Relaxed point defects in Al7Te7Sb3 (R3)

Each is one defect in a periodic cell, named by the atoms that it adds and removes. Nearby atoms may have rearranged, and its site needn't be the most stable one. Unless it was free, the lattice is the bulk crystal's, which may come from another functional.

One interstitial Te atom (Al28Sb12Te29, charge +3, atomic moments summing to 0.5 μB), loosely relaxed in r2SCAN+rVV10:
69
Lattice="-7.3215 -12.6812 0 -14.643 0 0 0 -8.4541 -11.9753" pbc="T T T"
Te -7.314 -12.721 -11.845
Te -14.581 -16.937 -11.635
Te -11.539 -19.506 -10.651
Al -14.19 -19.381 -10.696
Te -18.324 -18.349 -10.698
Al -16.893 -16.091 -10.715
Al -12.699 -15.341 -10.712
Al -14.642 -8.217 -10.665
Te -13.928 -12.977 -10.603
Al -5.943 -17.055 -10.415
Al -11.777 -11.465 -10.427
Al -4.148 -9.475 -10.281
Te -16.288 -9.989 -9.599
Te -12.36 -9.054 -9.545
Te -7.88 -18.543 -9.446
Te -5.473 -14.804 -9.001
Sb -5.709 -10.697 -8.479
Sb -10.157 -12.239 -8.41
Te -12.142 -16.136 -8.229
Te -16.389 -15.278 -8.2
Te -7.817 -6.775 -8.212
Sb -8.066 -14.531 -7.723
Al -14.53 -17.012 -7.285
Al -18.664 -16.065 -7.157
Al -5.928 -8.368 -7.232
Al -11.959 -13.746 -7.129
Al -16.866 -9.295 -7.076
Al -12.781 -9.969 -7.049
Al -14.29 -6.035 -6.937
Te -14.137 -12.266 -6.808
Te -3.631 -7.048 -6.843
Te -11.631 -5.987 -6.849
Sb -18.224 -11.583 -6.718
Sb -10.087 -10.043 -6.603
Sb -8.51 -16.762 -5.886
Te -14.627 -8.447 -5.809
Te -7.343 -12.844 -5.518
Al -5.28 -11.021 -4.785
Te -18.906 -15.241 -4.664
Al -9.776 -11.869 -4.708
Te -6.622 -8.759 -4.68
Al -7.276 -4.247 -4.728
Te -11.188 -14.082 -4.615
Al -21.546 -15.263 -4.402
Al -4.336 -7.345 -4.273
Al -13.523 -12.776 -4.229
Al -11.453 -5.242 -4.248
Te -15.243 -14.645 -3.562
Te -8.999 -5.911 -3.603
Te -5.003 -4.896 -3.578
Sb -17.089 -8.053 -2.518
Sb -13.057 -6.453 -2.491
Sb -13.738 -10.822 -2.446
Te -19.522 -11.866 -2.294
Te -9.277 -10.986 -2.268
Te -15.111 -2.437 -1.943
Al -7.292 -12.531 -1.266
Al -18.997 -9.421 -1.296
Al -11.612 -11.853 -1.225
Al -13.206 -4.151 -1.178
Al -5.407 -5.752 -1.078
Al -9.55 -5.116 -1.089
Al -6.925 -1.862 -1.053
Te -6.696 -8.107 -0.91
Te -10.889 -2.78 -0.907
Te -4.262 -1.842 -0.849
Sb -10.954 -7.346 -0.688
Sb -15.51 -12.232 -0.622
Sb -17.409 -5.862 -0.644

One interstitial Te atom (Al28Sb12Te29, charge -1, atomic moments summing to 0.5 μB), relaxed in r2SCAN+rVV10:
69
Lattice="-7.3215 -12.6812 0 -14.643 0 0 0 -8.4541 -11.9753" pbc="T T T"
Te -7.413 -12.657 -11.851
Te -14.671 -16.939 -11.496
Te -11.55 -19.544 -10.588
Al -14.2 -19.375 -10.63
Te -18.346 -18.154 -10.578
Al -17.025 -15.805 -10.631
Al -12.778 -15.342 -10.643
Te -14.005 -12.972 -10.577
Al -14.688 -8.428 -10.641
Te -4.204 -13.775 -10.288
Al -6.054 -16.963 -10.195
Al -11.737 -11.578 -10.204
Al -4.174 -9.52 -10.182
Te -7.861 -18.79 -9.489
Te -16.353 -10.104 -9.459
Te -12.378 -9.108 -9.535
Sb -9.88 -12.348 -8.439
Sb -5.73 -10.712 -8.37
Sb -6.415 -15.111 -8.327
Te -12.205 -16.105 -8.162
Te -7.815 -6.8 -8.148
Te -16.462 -15.35 -8.021
Al -14.566 -17.026 -7.193
Al -11.792 -13.669 -7.157
Al -18.873 -16.08 -7.128
Al -5.933 -8.38 -7.136
Al -12.767 -9.986 -7.021
Al -16.921 -9.291 -6.956
Al -14.253 -6.076 -6.963
Te -14.077 -12.302 -6.777
Te -3.65 -7.007 -6.767
Te -11.592 -6.072 -6.753
Sb -10.121 -10.115 -6.608
Sb -18.297 -11.536 -6.508
Sb -8.246 -16.535 -6.407
Te -14.628 -8.477 -5.798
Te -7.324 -12.728 -5.544
Al -9.656 -11.866 -4.662
Al -7.232 -4.305 -4.651
Te -18.897 -15.271 -4.568
Al -6.907 -15.174 -4.593
Te -11.108 -14.082 -4.603
Al -5.467 -11.079 -4.608
Te -6.691 -8.723 -4.598
Al -13.433 -12.799 -4.214
Al -4.393 -7.378 -4.204
Al -11.494 -5.241 -4.206
Te -15.192 -14.643 -3.561
Te -9.039 -5.884 -3.51
Te -5 -4.926 -3.425
Sb -17.156 -8.434 -2.654
Sb -13.707 -10.845 -2.409
Sb -13.063 -6.461 -2.421
Te -9.282 -11.003 -2.168
Te -19.626 -11.858 -2.114
Te -15.181 -2.513 -2.113
Al -7.385 -12.685 -1.227
Al -11.602 -11.868 -1.163
Al -19.079 -9.419 -1.144
Sb -17.081 -6.051 -1.068
Al -13.299 -4.141 -1.149
Al -9.636 -5.056 -1.036
Al -6.962 -1.856 -1.031
Te -6.652 -7.972 -0.765
Al -5.226 -5.676 -0.776
Te -11.013 -2.777 -0.785
Te -4.287 -1.848 -0.773
Sb -15.505 -12.216 -0.585
Sb -10.982 -7.312 -0.581

One interstitial Te atom (Al28Sb12Te29, charge -3, atomic moments summing to 0.5 μB), relaxed in r2SCAN+rVV10:
69
Lattice="-7.3215 -12.6812 0 -14.643 0 0 0 -8.4541 -11.9753" pbc="T T T"
Te -7.438 -12.66 -11.912
Te -14.734 -16.913 -11.496
Al -17.153 -15.71 -10.712
Al -12.84 -15.323 -10.683
Te -11.574 -19.473 -10.645
Al -14.228 -19.357 -10.615
Te -18.381 -18.113 -10.584
Te -14.058 -12.941 -10.617
Al -14.984 -8.539 -10.502
Te -4.257 -13.68 -10.254
Al -6.101 -16.95 -10.209
Al -11.794 -11.548 -10.246
Al -4.447 -9.461 -10.172
Te -12.546 -9.11 -9.58
Te -7.915 -18.787 -9.469
Te -16.66 -10.194 -9.272
Sb -6.302 -10.53 -8.762
Sb -9.897 -12.283 -8.509
Sb -6.476 -15.069 -8.358
Te -12.24 -16.046 -8.192
Te -16.518 -15.237 -8.067
Te -7.813 -6.688 -8.134
Al -6.015 -8.48 -7.253
Al -14.627 -16.911 -7.217
Al -18.908 -15.992 -7.167
Al -11.796 -13.609 -7.212
Al -12.789 -9.951 -7.041
Al -14.245 -6.008 -6.977
Te -14.087 -12.274 -6.805
Al -16.968 -9.319 -6.758
Te -3.734 -7.065 -6.816
Te -11.582 -5.983 -6.798
Sb -10.132 -10.057 -6.678
Sb -8.275 -16.526 -6.368
Te -14.583 -8.384 -5.826
Te -7.214 -12.654 -5.601
Sb -17.47 -11.119 -4.901
Te -11.101 -14.002 -4.658
Al -9.592 -11.812 -4.736
Te -6.745 -8.758 -4.66
Al -7.227 -4.258 -4.68
Te -18.91 -15.216 -4.59
Al -6.923 -15.108 -4.616
Al -5.414 -11.055 -4.452
Al -4.478 -7.387 -4.27
Al -13.461 -12.751 -4.234
Al -11.516 -5.191 -4.24
Te -15.172 -14.623 -3.552
Te -9.061 -5.844 -3.559
Te -5.017 -4.936 -3.454
Sb -17.262 -8.66 -2.858
Sb -13.78 -10.788 -2.45
Sb -13.101 -6.425 -2.465
Te -9.358 -10.964 -2.213
Te -0.616 -2.51 -2.155
Te -19.887 -11.88 -1.897
Al -11.685 -11.808 -1.204
Sb -17.143 -6.138 -1.161
Al -13.361 -4.109 -1.19
Al -7.632 -12.713 -1.101
Al -19.134 -9.416 -1.149
Al -9.659 -5.019 -1.085
Al -6.975 -1.822 -0.996
Te -6.695 -7.946 -0.776
Al -5.157 -5.717 -0.765
Te -11.064 -2.752 -0.824
Te -4.308 -1.775 -0.803
Sb -15.527 -12.18 -0.592
Sb -11.026 -7.259 -0.616

Al in place of one Sb atom (Al29Sb11Te28, charge +2), relaxed in r2SCAN+rVV10:
68
Lattice="-7.3215 -12.6812 0 -14.643 0 0 0 -8.4541 -11.9753" pbc="T T T"
Te -7.267 -12.71 -11.78
Te -14.631 -16.891 -11.601
Al -14.177 -19.326 -10.694
Al -16.959 -16.062 -10.658
Al -12.737 -15.304 -10.663
Te -11.517 -19.457 -10.618
Te -18.39 -18.305 -10.576
Te -13.944 -12.936 -10.614
Al -14.757 -8.606 -10.569
Al -6.114 -17.11 -10.214
Al -11.662 -11.591 -10.226
Al -4.292 -9.409 -10.238
Te -7.893 -18.922 -9.457
Te -12.413 -9.16 -9.516
Te -16.541 -10.278 -9.348
Sb -6.14 -10.528 -8.695
Sb -9.823 -12.354 -8.452
Sb -6.408 -15.161 -8.418
Te -12.233 -16.091 -8.17
Te -16.616 -15.142 -8.184
Te -7.899 -6.574 -8.23
Al -14.668 -16.784 -7.26
Al -6.166 -8.27 -7.325
Al -18.894 -16.113 -7.183
Al -11.733 -13.667 -7.167
Al -12.694 -10.032 -6.992
Al -16.677 -9.074 -7.02
Al -14.167 -6.074 -6.971
Te -14.027 -12.321 -6.755
Te -3.719 -7.073 -6.777
Te -11.518 -6.092 -6.772
Al -4.381 -10.5 -6.696
Sb -10.036 -10.098 -6.645
Sb -8.168 -16.488 -6.522
Te -7.161 -12.731 -5.661
Te -14.537 -8.463 -5.695
Al -9.561 -11.852 -4.705
Te -6.624 -8.703 -4.661
Al -7.314 -4.221 -4.702
Te -18.799 -15.292 -4.639
Al -21.44 -15.187 -4.644
Te -10.997 -14.075 -4.624
Al -5.66 -11.115 -4.312
Al -13.347 -12.816 -4.202
Al -4.354 -7.299 -4.154
Al -11.409 -5.273 -4.216
Te -15.149 -14.608 -3.511
Te -8.953 -5.916 -3.514
Te -5.024 -4.86 -3.537
Sb -17.146 -8.139 -2.454
Sb -13.669 -10.848 -2.431
Sb -12.991 -6.466 -2.437
Te -9.201 -11.027 -2.187
Te -15.106 -2.576 -2.19
Te -19.562 -11.91 -1.986
Al -7.427 -12.794 -1.189
Al -11.555 -11.84 -1.194
Al -13.181 -4.14 -1.178
Al -19.071 -9.396 -1.128
Al -5.419 -5.774 -1.018
Al -9.531 -5.104 -0.998
Al -6.867 -1.875 -1.005
Te -6.746 -8.101 -0.795
Te -10.879 -2.798 -0.794
Te -4.192 -1.825 -0.781
Sb -15.452 -12.24 -0.598
Sb -10.933 -7.338 -0.585
Sb -17.411 -5.883 -0.648

Al in place of one Sb atom (Al29Sb11Te28, charge -2), relaxed in r2SCAN+rVV10:
68
Lattice="-7.3215 -12.6812 0 -14.643 0 0 0 -8.4541 -11.9753" pbc="T T T"
Te -7.312 -12.682 -11.766
Te -14.631 -16.923 -11.575
Al -16.962 -16.069 -10.664
Al -14.7 -8.471 -10.686
Te -11.529 -19.488 -10.599
Al -14.174 -19.362 -10.615
Te -18.421 -18.275 -10.593
Al -12.777 -15.278 -10.649
Te -13.986 -12.912 -10.617
Al -6.103 -17 -10.186
Al -11.713 -11.543 -10.194
Al -4.15 -9.481 -10.139
Te -7.861 -18.825 -9.493
Te -16.342 -10.095 -9.469
Te -12.393 -9.097 -9.527
Sb -6.398 -15.026 -8.407
Sb -9.867 -12.316 -8.432
Sb -5.7 -10.689 -8.41
Te -12.256 -16.058 -8.166
Te -16.549 -15.171 -8.188
Te -7.766 -6.744 -8.137
Al -14.672 -16.911 -7.278
Al -18.889 -15.945 -7.161
Al -11.807 -13.613 -7.17
Al -5.862 -8.399 -7.156
Al -12.8 -9.942 -6.994
Al -14.225 -6.092 -6.977
Te -14.102 -12.283 -6.769
Al -18.284 -11.904 -6.789
Al -17.061 -9.598 -6.779
Te -11.559 -5.951 -6.776
Te -3.57 -7.053 -6.746
Sb -8.147 -16.446 -6.555
Sb -10.145 -10.087 -6.603
Te -14.624 -8.438 -5.783
Te -7.31 -12.642 -5.576
Al -5.155 -11.057 -4.867
Al -6.874 -15.059 -4.673
Al -9.636 -11.861 -4.69
Al -7.331 -4.222 -4.704
Te -18.857 -15.185 -4.611
Te -11.119 -14.066 -4.624
Te -6.652 -8.736 -4.629
Al -4.416 -7.366 -4.256
Al -13.436 -12.793 -4.22
Al -11.494 -5.157 -4.215
Te -15.197 -14.608 -3.492
Te -9.045 -5.848 -3.509
Te -5.067 -4.904 -3.533
Sb -13.693 -10.852 -2.407
Sb -17.233 -8.113 -2.447
Sb -13.045 -6.403 -2.429
Te -19.601 -11.83 -2.201
Te -9.278 -10.998 -2.194
Te -15.12 -2.471 -2.18
Al -7.322 -12.633 -1.267
Al -11.576 -11.854 -1.159
Al -19.139 -9.447 -1.182
Al -13.242 -4.072 -1.18
Al -5.458 -5.76 -1.021
Al -9.576 -5.034 -1.005
Al -6.879 -1.847 -0.981
Te -6.775 -8.067 -0.774
Te -10.934 -2.745 -0.77
Te -4.231 -1.828 -0.769
Sb -15.472 -12.222 -0.559
Sb -10.974 -7.27 -0.581
Sb -17.452 -5.868 -0.626

Al in place of one Sb atom (Al29Sb11Te28, charge +1, atomic moments summing to 0.4 μB), relaxed in r2SCAN+rVV10:
68
Lattice="-7.3215 -12.6812 0 -14.643 0 0 0 -8.4541 -11.9753" pbc="T T T"
Te -7.279 -12.703 -11.77
Te -14.628 -16.904 -11.599
Al -14.17 -19.335 -10.666
Al -16.961 -16.075 -10.674
Al -12.742 -15.305 -10.665
Te -11.515 -19.458 -10.613
Te -18.397 -18.309 -10.592
Te -13.95 -12.941 -10.615
Al -14.704 -8.555 -10.63
Al -6.103 -17.08 -10.211
Al -11.673 -11.586 -10.217
Al -4.228 -9.418 -10.211
Te -7.869 -18.901 -9.479
Te -12.39 -9.148 -9.519
Te -16.438 -10.203 -9.431
Sb -5.99 -10.563 -8.597
Sb -6.4 -15.133 -8.414
Sb -9.837 -12.352 -8.442
Te -12.24 -16.084 -8.173
Te -16.607 -15.172 -8.193
Te -7.847 -6.64 -8.193
Al -14.666 -16.824 -7.265
Al -18.899 -16.103 -7.183
Al -11.758 -13.66 -7.167
Al -6.044 -8.291 -7.232
Al -12.717 -10.019 -7
Al -16.714 -9.169 -7.008
Al -14.167 -6.089 -6.987
Te -14.055 -12.313 -6.763
Te -3.662 -7.018 -6.767
Te -11.514 -6.076 -6.773
Al -4.189 -10.645 -6.619
Sb -10.069 -10.109 -6.622
Sb -8.159 -16.5 -6.541
Te -14.544 -8.455 -5.725
Te -7.263 -12.739 -5.62
Al -9.613 -11.871 -4.685
Al -7.321 -4.208 -4.701
Te -18.832 -15.263 -4.643
Al -21.483 -15.177 -4.647
Te -11.061 -14.088 -4.617
Te -6.667 -8.712 -4.629
Al -5.569 -11.134 -4.447
Al -13.387 -12.811 -4.205
Al -4.393 -7.326 -4.192
Al -11.428 -5.242 -4.219
Te -15.176 -14.605 -3.498
Te -8.979 -5.884 -3.512
Te -5.041 -4.876 -3.538
Sb -17.183 -8.138 -2.465
Sb -13.678 -10.847 -2.425
Sb -13.005 -6.448 -2.44
Te -9.225 -11.023 -2.189
Te -15.122 -2.563 -2.178
Te -19.579 -11.903 -2.049
Al -7.397 -12.756 -1.229
Al -11.562 -11.839 -1.181
Al -19.101 -9.415 -1.151
Al -13.197 -4.125 -1.178
Al -5.437 -5.776 -1.023
Al -9.542 -5.079 -0.998
Al -6.875 -1.866 -0.992
Te -6.763 -8.097 -0.787
Te -10.896 -2.784 -0.785
Te -4.208 -1.821 -0.777
Sb -17.428 -5.889 -0.652
Sb -15.456 -12.231 -0.58
Sb -10.939 -7.319 -0.591

Al in place of one Te atom (Al29Sb12Te27, charge +1), relaxed in r2SCAN+rVV10:
68
Lattice="-7.3215 -12.6812 0 -14.643 0 0 0 -8.4541 -11.9753" pbc="T T T"
Te -7.309 -12.676 -11.657
Te -14.66 -17.012 -11.62
Al -0.689 -8.34 -11.096
Te -11.369 -19.374 -10.761
Al -14.045 -19.404 -10.672
Al -12.942 -15.255 -10.662
Te -14.272 -12.935 -10.697
Te -18.458 -18.558 -10.604
Al -17.009 -16.307 -10.627
Al -3.422 -9.286 -10.342
Al -6.108 -17.254 -10.175
Al -12.015 -11.609 -10.247
Te -13.101 -9.261 -9.53
Te -8.002 -18.962 -9.281
Al -15.798 -9.27 -8.762
Sb -10.057 -12.348 -8.625
Sb -6.33 -15.218 -8.479
Sb -5.02 -10.577 -8.545
Te -12.298 -16.073 -8.22
Te -16.536 -15.361 -8.189
Te -7.607 -6.831 -8.185
Al -14.619 -17.003 -7.215
Al -18.857 -16.13 -7.165
Al -11.884 -13.648 -7.23
Al -5.617 -8.327 -7.209
Sb -10.19 -10.06 -6.893
Al -12.867 -10.013 -6.879
Al -14.101 -6.126 -6.8
Te -14.172 -12.33 -6.749
Te -11.447 -6.094 -6.732
Sb -8.106 -16.493 -6.582
Te -3.465 -6.863 -6.559
Sb -18.023 -11.48 -6.365
Al -16.741 -9.15 -6.41
Te -7.286 -12.633 -5.831
Te -14.388 -8.386 -5.368
Al -9.67 -11.818 -4.955
Al -6.817 -15.045 -4.78
Te -18.818 -15.234 -4.651
Te -11.087 -14.054 -4.723
Al -5.448 -11.067 -4.736
Te -6.628 -8.701 -4.749
Al -7.316 -4.291 -4.636
Al -13.435 -12.85 -4.212
Al -11.454 -5.204 -4.182
Al -4.422 -7.317 -4.115
Te -15.146 -14.672 -3.433
Te -9.038 -5.851 -3.38
Te -5.087 -4.904 -3.363
Te -9.342 -10.85 -2.506
Sb -13.736 -10.893 -2.432
Sb -17.256 -8.201 -2.383
Sb -13.075 -6.35 -2.403
Te -0.544 -2.45 -2.342
Te -19.644 -11.899 -2.247
Al -7.496 -12.567 -1.625
Al -11.537 -11.821 -1.304
Al -13.325 -4.011 -1.207
Al -19.182 -9.513 -1.149
Al -5.544 -5.867 -0.89
Al -9.625 -4.932 -0.905
Al -6.759 -1.903 -0.936
Te -4.059 -1.79 -0.815
Te -6.85 -8.22 -0.721
Te -11.054 -2.654 -0.725
Sb -15.391 -12.313 -0.518
Sb -11.043 -7.161 -0.507
Sb -17.531 -6.024 -0.505

Al in place of one Te atom (Al29Sb12Te27, charge +3), relaxed in r2SCAN+rVV10:
68
Lattice="-7.3215 -12.6812 0 -14.643 0 0 0 -8.4541 -11.9753" pbc="T T T"
Te -7.326 -12.694 -11.706
Al -13 -15.394 -10.775
Al -16.766 -16.073 -10.737
Al -14.645 -8.441 -10.711
Te -18.224 -18.292 -10.572
Te -14.082 -12.983 -10.589
Al -14.128 -19.67 -10.459
Te -11.537 -19.37 -10.537
Al -5.976 -17.012 -10.159
Al -11.741 -11.629 -10.17
Al -4.173 -9.416 -10.153
Te -12.382 -9.151 -9.562
Te -7.799 -18.809 -9.539
Te -16.359 -10.048 -9.508
Sb -6.33 -15.048 -8.397
Sb -9.897 -12.382 -8.409
Sb -5.759 -10.632 -8.389
Te -12.344 -16.07 -8.267
Te -16.525 -15.257 -8.211
Te -7.807 -6.713 -8.061
Al -14.646 -16.877 -7.168
Al -18.877 -16.109 -7.183
Al -11.883 -13.624 -7.175
Al -5.86 -8.321 -7.1
Al -12.758 -9.946 -7.018
Al -16.877 -9.294 -6.978
Al -14.248 -6.071 -6.996
Te -14.171 -12.23 -6.78
Te -3.544 -6.949 -6.793
Te -11.566 -6.117 -6.813
Sb -10.105 -10.083 -6.654
Sb -8.177 -16.428 -6.611
Sb -18.286 -11.541 -6.605
Te -14.622 -8.44 -5.771
Te -7.321 -12.673 -5.577
Al -6.892 -15.131 -4.689
Al -9.665 -11.812 -4.696
Al -5.402 -11.089 -4.663
Te -18.878 -15.362 -4.596
Te -11.243 -13.954 -4.572
Al -7.346 -4.204 -4.581
Te -6.522 -8.677 -4.533
Al -4.289 -7.243 -4.289
Al -11.46 -5.32 -4.311
Al -13.566 -12.683 -4.25
Te -15.259 -14.54 -3.419
Te -9.048 -5.918 -3.421
Te -5.015 -4.853 -3.445
Sb -17.199 -8.023 -2.333
Sb -13.037 -6.375 -2.35
Te -19.527 -11.889 -2.175
Te -9.247 -10.932 -2.201
Sb -13.76 -10.813 -2.199
Te -0.544 -2.468 -2.207
Al -7.341 -12.651 -1.291
Al -11.505 -11.745 -1.088
Al -19.052 -9.515 -1.098
Al -14.656 -8.297 -1.129
Al -13.357 -4.024 -1.11
Al -5.419 -5.735 -0.936
Al -9.608 -5.099 -0.921
Al -6.944 -1.853 -0.926
Te -4.293 -1.725 -0.752
Te -6.641 -8.085 -0.746
Te -10.983 -2.833 -0.75
Sb -11.039 -7.396 -0.563
Sb -17.35 -5.764 -0.58
Sb -15.581 -12.198 -0.447

Al in place of one Te atom (Al29Sb12Te27, charge +5), relaxed in r2SCAN+rVV10:
68
Lattice="-7.3215 -12.6812 0 -14.643 0 0 0 -8.4541 -11.9753" pbc="T T T"
Te -7.32 -12.679 -11.792
Te -14.643 -16.93 -11.651
Al -14.224 -19.338 -10.662
Al -16.974 -16.061 -10.727
Al -12.793 -15.332 -10.659
Te -18.439 -18.285 -10.636
Te -14.093 -12.992 -10.586
Te -11.563 -19.469 -10.546
Al -14.417 -8.481 -10.47
Al -6.13 -17.006 -10.385
Al -4.063 -9.454 -10.326
Al -11.794 -11.657 -10.151
Te -7.897 -18.82 -9.579
Te -16.271 -10.147 -9.528
Te -12.157 -9.241 -8.994
Sb -9.893 -12.796 -8.672
Sb -6.369 -15.077 -8.494
Sb -5.663 -10.526 -8.462
Te -12.354 -16.111 -8.161
Te -16.598 -15.177 -8.222
Te -7.871 -6.741 -8.197
Al -21.328 -17.881 -7.433
Al -3.056 -9.446 -7.406
Al -14.758 -16.912 -7.274
Al -18.862 -16.014 -7.183
Al -11.873 -13.69 -7.176
Al -5.893 -8.163 -7.173
Sb -9.605 -10.474 -7.054
Te -3.482 -6.94 -6.782
Te -11.617 -6.051 -6.762
Sb -8.447 -16.147 -6.699
Te -14.037 -12.127 -6.708
Sb -18.451 -11.772 -6.58
Al -12.53 -9.96 -6.29
Te -7.53 -12.393 -5.697
Al -7.044 -15.056 -4.74
Al -5.504 -10.949 -4.692
Te -6.625 -8.575 -4.653
Al -7.356 -4.233 -4.718
Te -19.031 -15.171 -4.648
Te -11.17 -14.103 -4.614
Al -9.784 -11.917 -4.434
Al -13.56 -12.954 -4.26
Al -4.323 -7.251 -4.258
Al -11.455 -5.142 -4.275
Al -13.42 -8.786 -3.878
Te -5.031 -4.806 -3.603
Te -15.368 -14.648 -3.516
Te -9.061 -5.86 -3.532
Sb -17.114 -8.065 -2.539
Sb -12.894 -6.46 -2.452
Sb -13.632 -11.05 -2.396
Te -19.508 -11.841 -2.276
Te -0.59 -2.433 -2.208
Te -9.161 -10.981 -2.054
Al -7.131 -12.721 -1.164
Al -19.019 -9.411 -1.239
Al -11.458 -11.83 -1.062
Al -5.402 -5.683 -1.094
Al -13.469 -4.118 -1.135
Al -9.58 -5.067 -1.009
Al -7.011 -1.855 -1.028
Te -6.688 -8.031 -0.939
Te -4.316 -1.814 -0.859
Te -11.119 -2.849 -0.775
Sb -17.381 -5.842 -0.695
Sb -15.57 -12.174 -0.591
Sb -10.917 -7.352 -0.537

Al in place of one Te atom (Al29Sb12Te27, charge -1), relaxed in r2SCAN+rVV10:
68
Lattice="-7.3215 -12.6812 0 -14.643 0 0 0 -8.4541 -11.9753" pbc="T T T"
Te -7.309 -12.693 -11.784
Te -14.638 -16.92 -11.621
Al -14.191 -19.347 -10.657
Al -16.963 -16.087 -10.678
Al -12.775 -15.297 -10.67
Te -11.542 -19.482 -10.608
Te -18.416 -18.304 -10.612
Te -13.981 -12.933 -10.614
Al -14.653 -8.446 -10.58
Al -6.099 -17.02 -10.165
Al -11.704 -11.563 -10.164
Al -4.162 -9.459 -10.168
Te -7.858 -18.811 -9.408
Te -16.375 -10.077 -9.41
Te -12.389 -9.149 -9.408
Sb -6.302 -14.976 -8.457
Sb -9.825 -12.441 -8.485
Sb -5.849 -10.637 -8.472
Te -12.238 -16.127 -8.203
Te -16.543 -15.185 -8.209
Te -7.855 -6.723 -8.191
Al -14.661 -16.904 -7.296
Al -18.873 -16.005 -7.17
Al -11.748 -13.702 -7.171
Al -5.975 -8.334 -7.169
Te -13.998 -12.336 -6.784
Al -12.678 -9.953 -6.757
Al -16.906 -9.381 -6.765
Te -3.675 -7.048 -6.78
Al -14.305 -6.027 -6.765
Te -11.583 -5.96 -6.781
Sb -18.427 -11.564 -6.657
Sb -10.019 -10.193 -6.672
Sb -8.126 -16.315 -6.636
Al -14.63 -8.458 -6.052
Te -7.312 -12.695 -5.572
Al -6.847 -15.108 -4.656
Al -9.635 -11.888 -4.677
Al -5.472 -11.06 -4.674
Al -7.334 -4.229 -4.722
Te -18.839 -15.209 -4.612
Te -11.067 -14.117 -4.61
Te -6.706 -8.71 -4.616
Al -4.431 -7.339 -4.255
Al -13.397 -12.843 -4.247
Al -11.452 -5.183 -4.246
Te -15.193 -14.621 -3.514
Te -9.02 -5.86 -3.506
Te -5.071 -4.892 -3.536
Sb -13.677 -10.868 -2.462
Sb -17.211 -8.11 -2.499
Sb -13.041 -6.409 -2.478
Te -19.586 -11.843 -2.185
Te -9.249 -11.027 -2.18
Te -15.113 -2.492 -2.168
Al -7.327 -12.678 -1.197
Al -11.575 -11.85 -1.173
Al -19.106 -9.421 -1.182
Al -13.236 -4.103 -1.175
Al -5.454 -5.772 -1.026
Al -9.584 -5.048 -1.007
Al -6.898 -1.861 -1.009
Te -6.758 -8.089 -0.77
Te -10.94 -2.759 -0.759
Te -4.241 -1.831 -0.766
Sb -15.473 -12.217 -0.603
Sb -10.983 -7.294 -0.615
Sb -17.439 -5.884 -0.648

Al in place of one Te atom (Al29Sb12Te27, charge -3), loosely relaxed in r2SCAN+rVV10:
68
Lattice="-7.3215 -12.6812 0 -14.643 0 0 0 -8.4541 -11.9753" pbc="T T T"
Te -7.302 -12.669 -11.783
Te -14.629 -16.914 -11.584
Al -16.969 -16.084 -10.67
Al -14.652 -8.457 -10.668
Te -11.515 -19.445 -10.638
Al -14.164 -19.347 -10.643
Te -18.4 -18.312 -10.639
Al -12.766 -15.275 -10.648
Te -14.022 -12.939 -10.646
Al -6.102 -17.065 -10.179
Al -11.767 -11.532 -10.175
Al -4.091 -9.422 -10.153
Te -7.847 -18.855 -9.464
Te -12.407 -9.112 -9.47
Te -16.324 -10.051 -9.407
Sb -6.328 -15.043 -8.463
Sb -9.882 -12.358 -8.484
Sb -5.737 -10.632 -8.453
Te -12.262 -16.065 -8.164
Te -16.569 -15.214 -8.189
Te -7.803 -6.726 -8.171
Al -14.668 -16.899 -7.275
Al -18.908 -16.098 -7.19
Al -11.818 -13.597 -7.181
Al -5.867 -8.319 -7.178
Te -14.054 -12.228 -6.786
Te -3.585 -7.017 -6.787
Te -11.609 -6.044 -6.809
Sb -10.171 -10.113 -6.674
Al -12.934 -9.644 -6.696
Al -16.522 -9.248 -6.667
Al -14.396 -6.382 -6.715
Sb -8.095 -16.483 -6.65
Sb -18.264 -11.428 -6.612
Te -7.306 -12.688 -5.623
Al -14.605 -8.416 -5.104
Al -6.874 -15.143 -4.732
Al -9.645 -11.831 -4.747
Al -5.426 -11.061 -4.72
Al -7.346 -4.224 -4.699
Te -18.857 -15.271 -4.643
Te -11.101 -14.058 -4.637
Te -6.649 -8.689 -4.643
Al -13.427 -12.764 -4.279
Al -4.358 -7.332 -4.285
Al -11.507 -5.26 -4.291
Te -15.169 -14.595 -3.499
Te -9.049 -5.847 -3.494
Te -5.069 -4.9 -3.532
Sb -13.742 -10.803 -2.48
Sb -17.128 -8.075 -2.513
Sb -13.046 -6.553 -2.516
Te -19.593 -11.829 -2.211
Te -9.259 -11.009 -2.23
Te -15.106 -2.515 -2.228
Al -7.347 -12.688 -1.268
Al -11.605 -11.803 -1.216
Al -19.07 -9.395 -1.221
Al -13.261 -4.194 -1.232
Al -5.453 -5.768 -1.019
Al -9.588 -5.041 -0.987
Al -6.853 -1.838 -0.998
Te -6.741 -8.083 -0.789
Te -10.991 -2.786 -0.775
Te -4.2 -1.781 -0.764
Sb -15.458 -12.239 -0.556
Sb -17.454 -5.861 -0.613
Sb -10.937 -7.28 -0.539
